Relaxed surfaces of Si3C (P-4m2)

Miller indices refer to the conventional cell with roughly a = 3.4 Å, c = 5.0 Å. A slab's termination, or an adsorbate's site, needn't be the most stable one. Unless it was free, the lattice is the bulk crystal's, which may come from another functional.

A (001) slab (6 C and 18 Si atoms), relaxed in r2SCAN with the first 10 atoms held:
24
Lattice="3.4289 0 0 0 6.8578 0 0 0 28.7201" pbc="T T F"
Si 0 0 11.86
Si 0 3.429 11.86
Si 1.714 0 13.345
Si 1.714 3.429 13.345
C 1.714 1.714 14.36
C 1.714 5.143 14.36
Si 0 1.714 15.375
Si 0 5.143 15.375
Si 0 0 16.86
Si 0 3.429 16.86
Si 0 0 6.582
Si 1.714 3.429 8.197
Si 1.714 0 8.345
C 1.714 1.722 9.342
C 1.714 5.136 9.342
Si 0 1.72 10.331
Si 0 5.138 10.331
Si 1.714 0 18.358
Si 1.714 3.429 18.442
C 1.714 1.66 19.382
C 1.714 5.198 19.382
Si 0 1.486 20.412
Si 0 5.372 20.412
Si 0 3.429 21.948

A (221) slab (18 C and 54 Si atoms), relaxed in r2SCAN:
72
Lattice="4.8492 0 0 0 20.5796 0 0 0 24.3235" pbc="T T F"
Si 1.286 17.133 7.089
Si 3.33 3.46 7.364
Si 4.372 8.154 7.362
C 4.552 2.036 7.454
Si 1.912 8.877 7.544
Si 3.986 15.229 7.597
Si 3.733 0.506 7.988
Si 1.404 2.392 8.176
Si 0.077 19.074 8.241
C 4.675 6.721 8.371
C 2.539 16.445 8.395
Si 1.876 11.023 8.526
Si 3.707 12.759 8.493
Si 3.579 5.376 8.886
C 2.328 1.033 9.208
Si 0.926 15.549 9.222
Si 1.266 7.417 9.343
C 0.191 11.626 9.485
Si 3.636 17.548 9.506
Si 0.058 3.58 9.648
Si 2.402 13.968 10.003
Si 1.029 20.418 9.978
Si 3.529 10.469 10.17
C 2.387 6.094 10.285
Si 3.592 1.871 10.487
C 4.785 16.419 10.644
Si 4.816 8.647 10.888
Si 2.327 18.784 10.897
Si 1.226 12.292 10.963
Si 1.123 4.935 11.173
C 4.752 0.616 11.412
Si 3.52 15.241 11.533
Si 3.575 6.865 11.709
C 2.401 10.983 11.782
Si 2.306 3.098 11.929
Si 1.138 17.166 11.95
Si 4.73 13.483 12.395
Si 3.563 19.994 12.373
C 4.826 5.597 12.542
Si 1.151 9.716 12.614
Si 1.096 1.339 12.79
C 2.327 15.965 12.912
Si 3.548 11.646 13.15
Si 3.651 4.288 13.361
Si 2.391 7.934 13.435
Si 4.752 18.376 13.427
C 2.36 0.161 13.679
Si 1.167 14.709 13.836
C 4.812 10.486 14.039
Si 1.104 6.111 14.154
Si 4.827 2.613 14.321
Si 3.453 16.742 14.346
Si 2.482 13.001 14.675
C 2.616 4.954 14.839
Si 1.211 19.612 14.817
Si 3.691 9.164 14.981
Si 3.351 1.032 15.101
C 4.753 15.548 15.116
Si 1.155 11.204 15.437
Si 1.282 3.821 15.83
Si 4.301 5.558 15.797
C 0.115 0.135 15.928
C 2.25 9.86 15.952
Si 3.828 14.189 16.148
Si 2.502 18.086 16.083
Si 1.308 16.075 16.336
Si 1.562 1.352 16.727
Si 4.336 7.704 16.78
C 2.127 14.544 16.869
Si 1.947 8.427 16.961
Si 0.905 13.12 16.96
Si 3.71 20.027 17.234
